Relaxed structures from a DFT study of Mn at the coincidence interface of Cu(001) with TiN(001)

They can include metastable forms and reference structures, such as a clean host or a free molecule. Learned potentials proposed many of the starting structures, and made any amorphous part.

A periodic cell (Cu104MnN36Ti36, net moment 3.7 μB), relaxed in r2SCAN with the first 31 atoms held:
177
Lattice="-7.5849 5.0566 0 -5.0566 -7.5849 0 3.7924 -2.5283 23.6599" pbc="T T T"
Ti -2.956 -7.203 19.231
Ti -5.434 -5.484 19.231
N -3.381 -5.057 19.236
Ti -1.305 -4.626 19.229
Ti -8.009 -3.838 19.235
Ti -3.754 -2.96 19.229
N -1.678 -2.529 19.236
Ti 0.374 -2.102 19.231
N 2.525 -1.682 19.234
Ti -2.104 -0.383 19.231
N -0.001 -0.001 19.191
Ti -4.635 1.309 19.235
N -2.529 1.681 19.234
N -0.866 -6.723 19.313
N 0.861 -4.191 19.315
N -5.921 -3.395 19.315
Ti -6.322 -1.265 19.269
N -4.193 -0.863 19.313
Cu -1.182 -6.408 21.412
Cu 1.172 -3.877 21.412
Cu -6.232 -3.709 21.412
Cu -3.877 -1.178 21.412
Cu -6.346 -6.317 21.674
Cu -3.788 -6.297 21.678
Cu -1.272 -1.289 21.678
Cu 1.286 -1.269 21.674
Cu -1.25 -8.886 21.751
Cu -3.756 -3.778 21.751
Cu -1.303 -3.808 21.751
Cu -3.809 1.3 21.751
Cu -6.322 -1.265 21.855
Cu -5.1 -6.334 1.541
Cu -10.149 -3.806 1.536
Cu -7.623 -3.795 1.536
Cu -5.085 1.251 1.536
Cu -2.56 1.26 1.535
Cu -7.609 3.789 1.544
Cu -5.082 -3.809 1.561
Cu -2.562 -3.8 1.556
Cu -10.134 -1.264 1.561
Cu -7.617 -1.283 1.552
Cu -5.091 -1.26 1.553
Cu -2.575 -1.281 1.559
Cu -7.625 1.266 1.56
Cu -6.377 -5.071 3.32
Cu -3.843 -5.077 3.344
Cu -8.906 -2.551 3.339
Cu -11.422 -2.537 3.332
Cu -6.369 -2.541 3.336
Cu -3.844 -2.537 3.349
Cu -1.312 -2.532 3.344
Cu -8.895 -0.012 3.347
Cu -6.367 -0.006 3.339
Cu -3.833 0 3.342
Cu -1.319 -0.015 3.33
Cu -6.36 2.519 3.325
Cu -3.842 2.515 3.322
Cu -5.144 -6.342 5.11
Cu -10.177 -3.828 5.131
Cu -7.659 -3.835 5.11
Cu -5.142 -3.826 5.109
Cu -2.591 -3.809 5.117
Cu -10.193 -1.296 5.138
Cu -7.652 -1.287 5.106
Cu -5.119 -1.266 5.118
Cu -2.579 -1.261 5.136
Cu -0.046 -1.276 5.11
Cu -7.627 1.27 5.112
Cu -5.109 1.275 5.125
Cu -2.588 1.275 5.133
Cu -3.904 -7.667 6.91
Cu -3.948 -5.109 6.889
Cu -8.919 -2.595 6.878
Cu -6.421 -2.583 6.862
Cu -3.882 -2.569 6.852
Cu -1.276 -2.513 6.888
Cu -8.911 -0.007 6.856
Cu -6.409 0.013 6.876
Cu -3.861 0.037 6.882
Cu -1.326 0.043 6.92
Cu -6.438 -5.069 6.997
Cu -6.35 2.521 6.986
Cu -3.859 2.523 7.015
Cu -2.63 -6.453 8.485
Cu -2.619 -3.83 8.502
Cu -5.198 -1.375 8.519
Cu -2.609 -1.196 8.524
Cu -7.661 -3.679 8.723
Cu -7.69 -1.175 8.651
Cu -5.118 1.154 8.689
Cu -5.224 -6.354 8.78
Cu -5.115 -3.862 8.841
Cu -0.076 -1.262 8.778
Cu -7.675 1.306 8.771
Cu -10.121 -4.021 9.168
Cu -2.689 1.466 9.174
Cu -1.71 -2.556 10.237
Cu -3.406 -5.188 10.271
Cu -4.005 -0.587 10.326
Cu -6.368 -2.417 10.44
Cu -9.022 -2.082 10.409
Cu -6.381 0.023 10.402
Cu -3.944 -7.521 10.499
Mn -1.594 -0.189 10.846
Cu 0.626 -2.375 10.943
Cu -5.706 -5.287 10.985
Cu -1.115 -4.741 10.995
Cu -3.999 -2.965 10.987
Cu -4.596 1.621 11.04
Cu -7.986 -4.158 11.053
Ti -1.656 -2.528 12.946
N -2.039 -0.4 12.898
Ti -4.964 -7.564 13.02
N -2.924 -7.168 12.996
N -5.456 -5.458 12.998
Ti -3.342 -5.081 12.958
N -1.231 -4.639 12.985
Ti -10.1 -4.149 13.001
N -7.986 -3.799 13.019
Ti -5.889 -3.344 13.024
N -3.775 -2.943 12.981
N 0.466 -2.121 12.979
Ti -8.365 -1.691 12.997
N -6.299 -1.268 13.024
Ti -4.252 -0.849 12.95
Ti -6.701 0.814 13.01
N -4.601 1.267 13.013
Ti -2.514 1.665 13.029
N -5.037 -7.585 15.039
N -7.565 -5.9 15.044
N -3.348 -5.051 15.022
N -10.096 -4.213 15.037
N -1.667 -2.525 15.011
N -4.192 -0.844 15.037
Ti -2.087 -0.431 15.03
Ti -2.921 -7.15 15.095
Ti -5.453 -5.469 15.074
Ti -1.252 -4.631 15.069
Ti -7.993 -3.794 15.085
N -5.881 -3.368 15.064
Ti -3.767 -2.942 15.065
Ti 0.437 -2.114 15.066
N -8.406 -1.682 15.057
Ti -6.299 -1.261 15.118
N -6.725 0.841 15.058
Ti -4.619 1.26 15.076
Ti -2.527 -9.267 17.161
Ti -5.05 -7.586 17.153
N -2.939 -7.163 17.198
Ti -0.829 -6.738 17.188
N -5.467 -5.475 17.188
Ti -3.358 -5.061 17.162
N -1.255 -4.632 17.19
Ti 0.852 -4.219 17.186
N -7.996 -3.791 17.202
Ti -5.888 -3.362 17.186
N -3.784 -2.948 17.187
Ti -1.684 -2.518 17.155
N 0.424 -2.11 17.184
N -6.311 -1.263 17.236
Ti -4.209 -0.845 17.189
N -2.102 -0.421 17.177
N -4.63 1.263 17.197
Ti -2.519 1.676 17.156
Cu -2.529 -7.564 23.394
Cu -0.013 -7.612 23.431
Cu -2.524 -5.089 23.437
Cu -0.045 -5.067 23.429
Cu -7.568 -5.039 23.433
Cu -5.096 -5.045 23.393
Cu 2.475 -2.557 23.428
Cu -5.05 -2.532 23.432
Cu -2.569 -2.502 23.434
Cu 0.006 -2.547 23.395
Cu -5.077 0.022 23.432
Cu -2.562 -0.03 23.392
Cu -0.017 -0.004 23.418

A periodic cell (Cu104MnN36Ti36, net moment 4.2 μB), relaxed in r2SCAN with the first 31 atoms held:
177
Lattice="-7.5849 5.0566 0 -5.0566 -7.5849 0 3.7924 -2.5283 23.6599" pbc="T T T"
Ti -2.956 -7.203 19.231
Ti -5.434 -5.484 19.231
N -3.381 -5.057 19.236
Ti -1.305 -4.626 19.229
Ti -8.009 -3.838 19.235
Ti -3.754 -2.96 19.229
N -1.678 -2.529 19.236
Ti 0.374 -2.102 19.231
N 2.525 -1.682 19.234
Ti -2.104 -0.383 19.231
N -0.001 -0.001 19.191
Ti -4.635 1.309 19.235
N -2.529 1.681 19.234
N -0.866 -6.723 19.313
N 0.861 -4.191 19.315
N -5.921 -3.395 19.315
Ti -6.322 -1.265 19.269
N -4.193 -0.863 19.313
Cu -1.182 -6.408 21.412
Cu 1.172 -3.877 21.412
Cu -6.232 -3.709 21.412
Cu -3.877 -1.178 21.412
Cu -6.346 -6.317 21.674
Cu -3.788 -6.297 21.678
Cu -1.272 -1.289 21.678
Cu 1.286 -1.269 21.674
Cu -1.25 -8.886 21.751
Cu -3.756 -3.778 21.751
Cu -1.303 -3.808 21.751
Cu -3.809 1.3 21.751
Cu -6.322 -1.265 21.855
Cu -5.063 -6.331 1.543
Cu -10.113 -3.802 1.536
Cu -7.589 -3.792 1.534
Cu -5.049 1.256 1.535
Cu -2.524 1.265 1.536
Cu -7.571 3.792 1.54
Cu -5.047 -3.808 1.559
Cu -2.526 -3.799 1.552
Cu -10.099 -1.263 1.558
Cu -7.583 -1.281 1.551
Cu -5.056 -1.258 1.552
Cu -2.537 -1.277 1.559
Cu -7.589 1.268 1.56
Cu -6.324 -5.063 3.319
Cu -3.787 -5.073 3.344
Cu -11.366 -2.532 3.334
Cu -8.854 -2.547 3.344
Cu -6.321 -2.539 3.332
Cu -3.79 -2.536 3.343
Cu -1.258 -2.529 3.34
Cu -8.843 -0.011 3.346
Cu -6.317 -0.003 3.332
Cu -3.781 0.005 3.337
Cu -1.261 -0.011 3.327
Cu -6.308 2.525 3.323
Cu -3.788 2.524 3.324
Cu -5.066 -6.328 5.106
Cu -10.106 -3.826 5.141
Cu -7.585 -3.824 5.121
Cu -5.071 -3.816 5.108
Cu -2.52 -3.801 5.116
Cu -10.118 -1.29 5.146
Cu -7.583 -1.282 5.111
Cu -5.053 -1.27 5.099
Cu -2.508 -1.261 5.126
Cu 0.026 -1.271 5.107
Cu -7.56 1.27 5.11
Cu -5.046 1.279 5.113
Cu -2.516 1.279 5.12
Cu -3.795 0.021 6.844
Cu -3.816 -7.659 6.915
Cu -3.852 -5.086 6.888
Cu -8.833 -2.593 6.893
Cu -6.309 -2.557 6.876
Cu -3.796 -2.557 6.86
Cu -1.189 -2.501 6.891
Cu -8.823 0.017 6.864
Cu -6.31 0.005 6.876
Cu -1.236 0.061 6.894
Cu -6.344 -5.061 6.989
Cu -6.278 2.505 6.991
Cu -3.768 2.495 7.011
Cu -2.539 -6.404 8.488
Cu -2.504 -3.788 8.533
Cu -2.524 -1.144 8.484
Cu -5.056 -1.402 8.624
Cu -7.565 -1.169 8.609
Cu -7.534 -3.683 8.709
Cu -5.017 1.069 8.695
Cu -5.105 -6.34 8.776
Cu -5.007 -3.864 8.82
Cu 0.003 -1.236 8.774
Cu -7.574 1.331 8.835
Mn -10.034 -4.04 9.169
Cu -2.618 1.511 9.235
Cu -3.354 -5.141 10.271
Cu -1.7 -2.413 10.269
Cu -6.333 -2.493 10.439
Cu -8.878 -1.975 10.39
Cu -3.741 -0.519 10.392
Cu -6.301 -0.066 10.437
Cu -3.792 -7.462 10.598
Cu -1.276 -0.071 10.576
Cu -5.691 -5.222 10.959
Cu -1.07 -4.621 10.994
Cu -3.978 -2.932 10.995
Cu 0.624 -2.311 10.979
Cu -8.028 -4.137 11.063
Cu -4.639 1.621 11.058
N -2.97 -7.164 12.973
N -5.493 -5.466 12.985
Ti -3.37 -5.097 12.955
N -1.259 -4.639 12.985
Ti -10.129 -4.131 12.987
N -8.014 -3.79 13.02
Ti -5.917 -3.345 13.024
N -3.805 -2.942 12.988
Ti -1.697 -2.486 12.957
N 0.423 -2.115 12.991
Ti -8.378 -1.678 12.977
N -6.323 -1.263 13.022
Ti -4.268 -0.847 12.982
N -2.095 -0.415 12.975
Ti -0.008 0.002 12.996
Ti -6.731 0.82 13.019
N -4.629 1.261 13.017
Ti -2.519 1.611 12.998
N -3.373 -5.056 15.017
N -1.69 -2.528 15.018
N -8.429 -1.682 15.049
N -0.004 0.001 15.027
N -2.529 1.683 15.033
N -5.062 3.375 15.032
Ti -2.943 -7.153 15.082
Ti -5.478 -5.47 15.066
Ti -1.277 -4.631 15.065
Ti -8.017 -3.799 15.07
N -5.903 -3.371 15.062
Ti -3.789 -2.953 15.068
Ti 0.419 -2.111 15.065
Ti -6.323 -1.263 15.119
N -4.219 -0.845 15.051
Ti -2.122 -0.432 15.084
N -6.745 0.843 15.06
Ti -4.635 1.274 15.069
Ti -2.535 -9.262 17.161
N -2.949 -7.164 17.192
Ti -0.839 -6.74 17.189
N -5.477 -5.476 17.186
Ti -3.367 -5.066 17.158
N -1.265 -4.634 17.189
Ti 0.841 -4.221 17.185
N -8.006 -3.792 17.197
Ti -5.901 -3.364 17.185
N -3.796 -2.951 17.189
Ti -1.694 -2.52 17.159
N 0.415 -2.109 17.184
N -6.323 -1.264 17.237
Ti -4.222 -0.845 17.188
N -2.112 -0.421 17.193
Ti -0.002 -0.001 17.156
N -4.641 1.264 17.197
Ti -2.527 1.676 17.159
Cu -2.512 -7.563 23.393
Cu 0.004 -7.613 23.43
Cu -2.505 -5.089 23.435
Cu -0.026 -5.063 23.431
Cu -7.55 -5.037 23.43
Cu -5.08 -5.044 23.393
Cu 2.494 -2.554 23.43
Cu -5.031 -2.527 23.43
Cu -2.55 -2.502 23.436
Cu 0.024 -2.546 23.394
Cu -5.059 0.021 23.431
Cu -2.544 -0.028 23.392
Cu 0 -0.002 23.417

A periodic cell (Cu104MnN36Ti36, net moment 3.7 μB), relaxed in r2SCAN with the first 31 atoms held:
177
Lattice="-7.5849 5.0566 0 -5.0566 -7.5849 0 3.7924 -2.5283 23.6599" pbc="T T T"
Ti -2.956 -7.203 19.231
Ti -5.434 -5.484 19.231
N -3.381 -5.057 19.236
Ti -1.305 -4.626 19.229
Ti -8.009 -3.838 19.235
Ti -3.754 -2.96 19.229
N -1.678 -2.529 19.236
Ti 0.374 -2.102 19.231
N 2.525 -1.682 19.234
Ti -2.104 -0.383 19.231
N -0.001 -0.001 19.191
Ti -4.635 1.309 19.235
N -2.529 1.681 19.234
N -0.866 -6.723 19.313
N 0.861 -4.191 19.315
N -5.921 -3.395 19.315
Ti -6.322 -1.265 19.269
N -4.193 -0.863 19.313
Cu -1.182 -6.408 21.412
Cu 1.172 -3.877 21.412
Cu -6.232 -3.709 21.412
Cu -3.877 -1.178 21.412
Cu -6.346 -6.317 21.674
Cu -3.788 -6.297 21.678
Cu -1.272 -1.289 21.678
Cu 1.286 -1.269 21.674
Cu -1.25 -8.886 21.751
Cu -3.756 -3.778 21.751
Cu -1.303 -3.808 21.751
Cu -3.809 1.3 21.751
Cu -6.322 -1.265 21.855
Cu -5.042 -6.353 1.548
Cu -10.09 -3.826 1.538
Cu -7.562 -3.818 1.541
Cu -5.024 1.231 1.537
Cu -2.501 1.241 1.54
Cu -7.55 3.77 1.544
Cu -5.023 -3.831 1.562
Cu -2.502 -3.821 1.558
Cu -10.075 -1.284 1.564
Cu -7.557 -1.308 1.551
Cu -5.029 -1.284 1.555
Cu -2.514 -1.3 1.563
Cu -7.565 1.245 1.561
Cu -6.292 -5.098 3.333
Cu -3.756 -5.102 3.349
Cu -11.335 -2.569 3.331
Cu -8.814 -2.584 3.343
Cu -6.279 -2.576 3.342
Cu -1.222 -2.561 3.348
Cu -8.8 -0.042 3.346
Cu -6.278 -0.042 3.332
Cu -3.746 -0.032 3.344
Cu -1.231 -0.045 3.336
Cu -6.277 2.487 3.323
Cu -3.756 2.486 3.33
Cu -3.753 -2.57 3.356
Cu -5.025 -6.381 5.11
Cu -10.076 -3.877 5.133
Cu -7.546 -3.868 5.134
Cu -5.024 -3.861 5.126
Cu -2.46 -3.847 5.123
Cu -10.068 -1.333 5.116
Cu -7.519 -1.323 5.113
Cu -4.999 -1.309 5.121
Cu -2.462 -1.301 5.145
Cu 0.071 -1.316 5.119
Cu -7.503 1.223 5.12
Cu -5.008 1.223 5.12
Cu -2.484 1.228 5.136
Cu -8.81 -2.608 6.846
Cu -3.742 -7.715 6.922
Cu -3.757 -5.175 6.865
Cu -6.256 -2.609 6.903
Cu -3.73 -2.607 6.862
Cu -1.115 -2.568 6.898
Cu -8.74 -0.055 6.872
Cu -6.234 -0.044 6.912
Cu -3.742 -0.022 6.901
Cu -1.174 0 6.917
Cu -6.306 -5.132 6.973
Cu -6.226 2.438 7.029
Cu -3.785 2.433 6.99
Cu -2.453 -6.477 8.548
Cu -2.404 -3.865 8.509
Cu -2.444 -1.234 8.494
Cu -7.677 -3.797 8.598
Cu -7.454 -1.25 8.617
Cu -4.911 -3.968 8.678
Cu -4.957 -1.484 8.708
Cu -4.979 -6.422 8.774
Cu 0.113 -1.331 8.759
Cu -4.992 1.008 8.794
Cu -7.466 1.22 8.953
Cu -2.486 1.386 9.085
Cu -10.062 -4.117 9.257
Cu -3.36 -5.099 10.26
Cu -6.304 -2.975 10.269
Cu -1.666 -2.502 10.281
Cu -8.723 -2.109 10.378
Cu -3.577 -0.456 10.413
Cu -1.115 -0.163 10.507
Cu -3.616 -7.454 10.697
Mn -6.239 -0.671 10.873
Cu -5.679 -5.346 10.96
Cu -1.06 -4.717 10.995
Cu -8.115 -4.353 10.98
Cu -3.996 -2.848 10.965
Cu 0.622 -2.247 11.003
Cu -4.795 1.509 11.109
N -6.331 -1.203 12.936
N -2.987 -7.154 12.951
N -5.509 -5.455 12.981
Ti -3.388 -5.062 12.953
N -1.29 -4.615 12.99
Ti -10.121 -4.135 13.001
N -8.04 -3.781 12.977
Ti -5.946 -3.341 12.963
N -3.821 -2.925 12.976
Ti -1.722 -2.476 12.952
N 0.406 -2.098 13.004
Ti -8.445 -1.673 12.971
Ti -4.212 -0.82 13.015
N -2.123 -0.402 12.991
Ti -0.033 0.008 13
Ti -2.534 1.627 13.01
Ti -6.788 0.903 13.064
N -4.647 1.291 13.051
N -5.072 -7.57 15.03
N -7.595 -5.887 15.039
N -3.39 -5.044 15.013
N -10.128 -4.193 15.038
N -5.918 -3.353 15.036
N -1.708 -2.516 15.024
N -8.441 -1.669 15.04
Ti -2.958 -7.141 15.077
Ti -5.491 -5.45 15.062
Ti -1.297 -4.622 15.073
Ti -8.016 -3.78 15.066
Ti -3.814 -2.945 15.067
Ti 0.402 -2.091 15.082
Ti -6.338 -1.249 15.064
N -4.234 -0.832 15.062
Ti -2.128 -0.42 15.099
N -6.761 0.857 15.08
Ti -4.649 1.288 15.083
Ti -2.534 -9.254 17.161
N -2.954 -7.157 17.188
Ti -0.843 -6.736 17.183
Ti -7.586 -5.897 17.16
N -5.482 -5.467 17.182
Ti -3.374 -5.056 17.157
N -1.273 -4.629 17.19
Ti 0.83 -4.217 17.185
N -8.01 -3.784 17.194
Ti -5.912 -3.356 17.184
N -3.805 -2.945 17.187
Ti -1.703 -2.515 17.164
N 0.41 -2.102 17.19
N -6.33 -1.258 17.218
Ti -4.228 -0.844 17.185
N -2.118 -0.415 17.199
Ti -0.007 0.006 17.155
N -4.646 1.27 17.202
Cu -2.501 -7.575 23.396
Cu 0.018 -7.627 23.432
Cu -5.068 -5.057 23.397
Cu -2.492 -5.103 23.433
Cu -0.015 -5.073 23.433
Cu -7.54 -5.047 23.433
Cu 0.036 -2.558 23.393
Cu 2.505 -2.565 23.432
Cu -5.02 -2.537 23.431
Cu -2.536 -2.517 23.441
Cu -5.046 0.008 23.433
Cu -2.533 -0.039 23.393
Cu 0.013 -0.015 23.42

A periodic cell (Cu104MnN36Ti36, net moment 4.3 μB), relaxed in r2SCAN with the first 31 atoms held:
177
Lattice="-7.5849 5.0566 0 -5.0566 -7.5849 0 3.7924 -2.5283 23.6599" pbc="T T T"
Ti -2.956 -7.203 19.231
Ti -5.434 -5.484 19.231
N -3.381 -5.057 19.236
Ti -1.305 -4.626 19.229
Ti -8.009 -3.838 19.235
Ti -3.754 -2.96 19.229
N -1.678 -2.529 19.236
Ti 0.374 -2.102 19.231
N 2.525 -1.682 19.234
Ti -2.104 -0.383 19.231
N -0.001 -0.001 19.191
Ti -4.635 1.309 19.235
N -2.529 1.681 19.234
N -0.866 -6.723 19.313
N 0.861 -4.191 19.315
N -5.921 -3.395 19.315
Ti -6.322 -1.265 19.269
N -4.193 -0.863 19.313
Cu -1.182 -6.408 21.412
Cu 1.172 -3.877 21.412
Cu -6.232 -3.709 21.412
Cu -3.877 -1.178 21.412
Cu -6.346 -6.317 21.674
Cu -3.788 -6.297 21.678
Cu -1.272 -1.289 21.678
Cu 1.286 -1.269 21.674
Cu -1.25 -8.886 21.751
Cu -3.756 -3.778 21.751
Cu -1.303 -3.808 21.751
Cu -3.809 1.3 21.751
Cu -6.322 -1.265 21.855
Cu -5.062 -6.328 1.541
Cu -10.111 -3.8 1.534
Cu -7.586 -3.79 1.535
Cu -7.58 -1.278 1.548
Cu -5.053 -1.253 1.548
Cu -5.048 1.259 1.535
Cu -2.523 1.268 1.533
Cu -7.571 3.796 1.541
Cu -5.046 -3.803 1.557
Cu -2.524 -3.794 1.552
Cu -10.096 -1.258 1.557
Cu -2.536 -1.274 1.557
Cu -7.586 1.272 1.558
Cu -8.842 -5.059 3.323
Cu -6.321 -5.061 3.319
Cu -3.786 -5.066 3.338
Cu -11.364 -2.527 3.328
Cu -8.849 -2.542 3.336
Cu -6.314 -2.532 3.33
Cu -3.79 -2.528 3.343
Cu -1.256 -2.523 3.338
Cu -8.837 -0.004 3.342
Cu -6.312 0 3.332
Cu -3.778 0.009 3.337
Cu -1.263 -0.003 3.326
Cu -6.306 2.528 3.322
Cu -5.06 -6.325 5.102
Cu -10.103 -3.815 5.125
Cu -7.577 -3.815 5.112
Cu -5.07 -3.81 5.106
Cu -2.521 -3.793 5.109
Cu -10.111 -1.277 5.131
Cu -7.578 -1.279 5.108
Cu -5.046 -1.26 5.107
Cu -2.506 -1.252 5.127
Cu 0.025 -1.261 5.102
Cu -7.557 1.276 5.106
Cu -5.042 1.282 5.119
Cu -2.516 1.284 5.127
Cu -3.79 -7.644 6.908
Cu -3.846 -5.079 6.878
Cu -8.827 -2.571 6.874
Cu -6.303 -2.562 6.885
Cu -3.796 -2.546 6.855
Cu -1.198 -2.507 6.885
Cu -8.823 0.028 6.863
Cu -6.307 0.007 6.876
Cu -3.786 0.044 6.878
Cu -1.216 0.055 6.896
Cu -8.835 -5.056 6.99
Cu -6.343 -5.071 6.983
Cu -6.293 2.526 6.964
Cu -2.506 -6.373 8.484
Cu -2.553 -3.774 8.549
Cu -2.493 -1.155 8.483
Cu -5.027 -1.402 8.65
Cu -7.532 -1.189 8.607
Cu -7.592 -3.713 8.689
Cu -5.048 -6.366 8.764
Cu -5.04 -3.891 8.803
Cu 0.065 -1.278 8.761
Mn -5.068 1.198 8.787
Cu -7.65 1.279 8.821
Cu -10.041 -3.856 9.015
Cu -2.53 1.464 9.167
Cu -3.372 -5.17 10.278
Cu -1.667 -2.417 10.272
Cu -6.344 -2.573 10.411
Cu -8.859 -2.009 10.374
Cu -3.67 -0.524 10.408
Cu -6.307 -0.146 10.506
Cu -1.203 -0.086 10.543
Cu -3.737 -7.522 10.588
Cu -5.705 -5.227 10.946
Cu 0.695 -2.402 10.921
Cu -1.09 -4.648 10.994
Cu -8.069 -4.199 11.028
Cu -3.968 -2.939 10.975
Cu -4.619 1.543 11.146
Ti -1.694 -2.482 12.95
N -2.97 -7.173 12.966
N -5.494 -5.471 12.977
Ti -3.373 -5.095 12.956
N -1.26 -4.641 12.984
Ti -10.131 -4.141 13.012
N -8.024 -3.795 13.004
Ti -5.922 -3.347 13.011
N -3.809 -2.944 12.978
N 0.429 -2.121 12.973
Ti -8.381 -1.684 12.972
N -6.324 -1.261 13.011
Ti -4.271 -0.851 12.99
N -2.098 -0.417 12.981
Ti -0.004 -0.007 12.99
Ti -6.739 0.827 13.031
Ti -2.509 1.607 13.009
N -4.627 1.261 13.071
N -3.374 -5.057 15.015
N -1.692 -2.53 15.016
N -8.43 -1.684 15.047
N -0.003 -0.002 15.025
N -2.526 1.682 15.04
N -5.063 3.376 15.04
Ti -2.943 -7.15 15.081
Ti -5.476 -5.473 15.066
Ti -1.28 -4.635 15.064
Ti -8.013 -3.798 15.07
N -5.904 -3.373 15.056
Ti -3.79 -2.956 15.063
Ti 0.413 -2.112 15.068
Ti -6.328 -1.265 15.116
N -4.22 -0.85 15.055
Ti -2.12 -0.433 15.086
N -6.748 0.842 15.068
Ti -4.633 1.269 15.083
Ti -2.535 -9.261 17.16
N -2.949 -7.164 17.191
Ti -0.838 -6.741 17.187
N -5.476 -5.476 17.184
Ti -3.368 -5.065 17.156
N -1.266 -4.635 17.188
Ti 0.837 -4.222 17.186
N -8.005 -3.792 17.198
Ti -5.903 -3.365 17.184
N -3.796 -2.952 17.188
Ti -1.694 -2.52 17.159
N 0.415 -2.109 17.186
N -6.324 -1.265 17.236
Ti -4.222 -0.848 17.19
N -2.112 -0.422 17.194
Ti -0.003 -0.002 17.154
N -4.64 1.263 17.203
Ti -2.523 1.677 17.161
Cu -2.511 -7.561 23.392
Cu 0.005 -7.612 23.43
Cu -2.505 -5.088 23.433
Cu -0.025 -5.061 23.429
Cu -7.549 -5.035 23.429
Cu -5.079 -5.043 23.393
Cu 2.494 -2.553 23.429
Cu -5.03 -2.525 23.429
Cu -2.549 -2.5 23.435
Cu 0.024 -2.544 23.392
Cu -5.058 0.023 23.43
Cu -2.543 -0.026 23.392
Cu 0.001 -0.001 23.417
